Relaxed surfaces of K2NbTaTe4 (P-6m2)

Miller indices refer to the conventional cell with roughly a = 3.9 Å, c = 17.4 Å. A slab's termination, or an adsorbate's site, needn't be the most stable one. Unless it was free, the lattice is the bulk crystal's, which may come from another functional.

A (0001) slab (4 K, 2 Nb, 2 Ta and 8 Te atoms), relaxed in r2SCAN+rVV10 with the first 10 atoms held:
16
Lattice="3.8323 0 0 0 6.6377 0 0 0 32.9751" pbc="T T F"
Nb 0 0 12.138
Nb 1.916 3.319 12.138
Te 0 2.213 13.887
Te 1.916 5.531 13.887
K 0 0 16.497
K 1.916 3.319 16.497
Te 1.916 1.106 19.109
Te 0 4.425 19.109
Ta 0 0 20.846
Ta 1.916 3.319 20.846
K 0 6.625 7.94
Te 0 2.236 10.385
Te 1.916 5.511 10.405
Te 1.916 1.085 22.589
Te 0 4.444 22.57
K 1.916 3.33 25.056

A (0001) slab (2 K, 1 Nb, 1 Ta and 4 Te atoms), relaxed in r2SCAN+rVV10 with the first 3 atoms held:
8
Lattice="3.8323 0 0 -1.9162 3.3189 0 0 0 30.3631" pbc="T T F"
K 0 0 13.866
Te 0 2.213 16.477
Nb 0 0 18.225
Te 1.916 1.106 7.766
Ta 0 0 9.502
Te 1.916 1.106 11.254
Te 0 2.213 19.979
K 0 0 22.595

A (10-12) slab (8 K, 4 Nb, 4 Ta and 16 Te atoms), relaxed in r2SCAN+rVV10 with the first 12 atoms held:
32
Lattice="3.8323 0 0 0 18.6372 0 0 0 27.965" pbc="T T F"
Te 0 5.725 12.33
K 1.916 2.891 12.433
K 0 12.201 12.43
Te 0 0.058 12.538
Te 0 8.972 13.567
Ta 1.916 6.955 13.982
Nb 0 16.273 13.982
Te 1.916 14.246 14.394
Te 1.916 4.543 15.431
K 0 1.708 15.535
K 1.916 11.019 15.531
Te 1.916 17.513 15.639
K 0 4.58 8.364
Te 1.916 17.02 8.388
K 1.916 13.556 8.993
Te 1.916 2.067 9.213
Te 1.916 7.103 9.206
Nb 0 0.037 9.614
Te 1.916 10.294 10.473
Ta 0 8.201 10.903
Nb 1.916 17.143 11.207
Te 0 15.138 11.358
Te 1.916 8.103 16.598
Ta 0 6.108 16.735
Nb 1.916 15.017 17.07
Te 0 12.908 17.492
Ta 1.916 4.631 18.325
Te 0 2.615 18.75
Te 0 16.107 18.784
K 0 9.72 18.974
K 1.916 0.038 19.437
Te 0 6.266 19.569

A (10-11) slab (16 K, 8 Nb, 8 Ta and 32 Te atoms), relaxed in r2SCAN+rVV10 with the first 26 atoms held:
64
Lattice="7.6646 0 0 1.9162 17.7285 0 0 0 28.6008" pbc="T T F"
Te 1.916 5.812 12.074
Te 5.748 5.812 12.074
Te 3.832 14.562 12.616
Te 7.665 14.562 12.616
K 3.832 3.039 12.672
K 7.665 3.039 12.672
Te 1.916 9.225 12.725
Te 5.748 9.225 12.725
Te 1.916 0.268 13.27
Te 5.748 0.268 13.27
Ta 3.832 7.311 13.486
Ta 7.665 7.311 13.486
K 3.832 11.583 14.3
K 7.665 11.583 14.3
Nb 3.832 15.865 15.116
Nb 7.665 15.865 15.116
Te 3.832 5.19 15.334
Te 7.665 5.19 15.334
K 1.916 2.417 15.932
K 5.748 2.417 15.932
Te 1.916 13.94 15.876
Te 5.748 13.94 15.876
Te 3.832 8.603 15.985
Te 7.665 8.603 15.985
Te 1.916 17.375 16.53
Te 5.748 17.375 16.53
K 1.841 11.69 7.32
Te 6.156 15.08 8.014
Te 3.831 6.44 8.818
Te 7.662 6.472 8.797
K 1.903 3.704 8.936
K 5.817 3.698 8.897
Te 2.137 14.866 9.298
Te 3.822 9.866 9.476
Te 7.635 9.878 9.5
Nb 4.363 16.506 9.522
Te 0.142 0.666 9.747
Te 3.919 1.019 9.985
Nb 7.531 16.518 10.02
Ta 1.906 7.926 10.267
Ta 5.736 7.92 10.264
K 5.684 12.623 10.316
K 1.888 12.125 11.106
Nb 2.095 16.44 11.836
Nb 5.571 16.533 11.892
Ta 1.738 6.651 16.701
Ta 5.933 6.73 16.78
K 5.718 11.036 17.496
K 1.849 10.503 18.318
Nb 5.733 15.24 18.345
Nb 1.908 15.25 18.348
Te 1.995 4.418 18.607
Ta 3.699 6.638 18.563
Te 5.889 4.774 18.865
Ta 8.204 6.653 19.086
Te 3.799 13.278 19.111
Te 7.658 13.279 19.117
Te 5.981 8.291 19.311
K 3.898 1.745 19.702
K 7.65 1.737 19.675
Te 3.831 16.736 19.799
Te 7.66 16.713 19.812
Te 2.344 8.031 20.617
K 5.686 11.495 21.291
